Relaxed surfaces of Sc4SiS2 (Cmcm)

Miller indices refer to the conventional cell with roughly a = 3.7 Å, b = 11.9 Å, c = 12.2 Å. A slab's termination, or an adsorbate's site, needn't be the most stable one. Unless it was free, the lattice is the bulk crystal's, which may come from another functional.

A (116) slab (24 S, 48 Sc and 12 Si atoms), relaxed in r2SCAN with the first 32 atoms held:
84
Lattice="6.2601 0 0 0.3535 24.5116 0 0 0 25.5634" pbc="T T F"
Si 6.129 7.934 10.832
Sc 6.452 16.855 10.968
Sc 5.319 10.603 11.077
Si 5.642 19.524 11.213
S 1.206 14.514 11.425
Sc 3.252 18.48 11.809
S 0.998 1.422 11.903
Sc 3.115 2.919 11.928
Sc 2.205 12.189 11.902
Sc 1.294 21.459 11.876
S 3.411 22.956 11.901
Sc 5.511 24.445 11.902
Sc 1.157 5.897 11.995
S 3.203 9.864 12.379
Si 5.027 4.853 12.592
Sc 5.35 13.775 12.728
Sc 4.217 7.522 12.836
Si 4.54 16.444 12.972
S 6.364 11.433 13.185
Sc 2.149 15.4 13.568
Sc 6.452 18.378 13.635
Sc 1.102 9.108 13.661
S 2.308 19.875 13.66
Sc 4.409 21.364 13.661
S 6.51 22.853 13.662
Sc 2.366 24.35 13.687
Sc 0.055 2.817 13.755
S 2.101 6.783 14.138
Si 3.924 1.773 14.351
Sc 4.248 10.694 14.487
Sc 3.115 4.442 14.595
Si 3.438 13.363 14.731
Sc 2.263 22.988 7.64
S 3.293 20.573 7.744
Si 1.294 1.247 7.792
S 5.309 4.596 8.224
S 3.091 7.584 8.228
Sc 5.22 0.038 8.39
Sc 3.295 2.995 8.44
Sc 5.221 8.956 8.524
Sc 3.374 11.75 8.671
Sc 0.951 6.277 8.829
S 5.318 16.025 8.761
Sc 4.425 18.437 8.867
Si 0.836 11.212 9.074
Sc 1.338 19.907 9.289
Sc 6.257 13.751 9.412
S 2.24 17.552 9.572
Si 0.525 22.638 9.649
Sc 0.137 2.919 9.888
Sc 4.275 21.58 9.948
Sc 4.218 6.005 10.033
Sc 2.125 0.045 10.119
S 2.147 4.481 10.106
Sc 2.262 9.096 10.13
S 4.252 1.524 10.164
Sc 3.456 15.506 10.503
S 4.245 12.981 10.629
S 5.322 8.316 14.934
Sc 6.111 5.791 15.06
Sc 1.045 12.201 15.433
S 5.315 19.773 15.4
Sc 1.181 21.252 15.445
Sc 5.349 15.291 15.531
S 1.16 16.816 15.458
Sc 5.646 24.229 15.615
Sc 3.17 18.378 15.675
Si 3.135 23.17 15.914
S 1.067 3.745 15.992
Sc 3.31 7.546 16.151
Sc 1.969 1.39 16.275
Si 2.471 10.085 16.489
Sc 5.142 2.86 16.696
Sc 2.356 15.02 16.734
S 4.249 5.272 16.803
Sc 6.192 9.547 16.892
Sc 4.346 12.34 17.04
Sc 6.272 18.302 17.124
Sc 4.347 21.259 17.173
S 0.216 13.712 17.335
S 4.258 16.701 17.339
S 0.014 0.724 17.819
Si 2.012 20.05 17.772
Sc 1.398 22.82 17.923
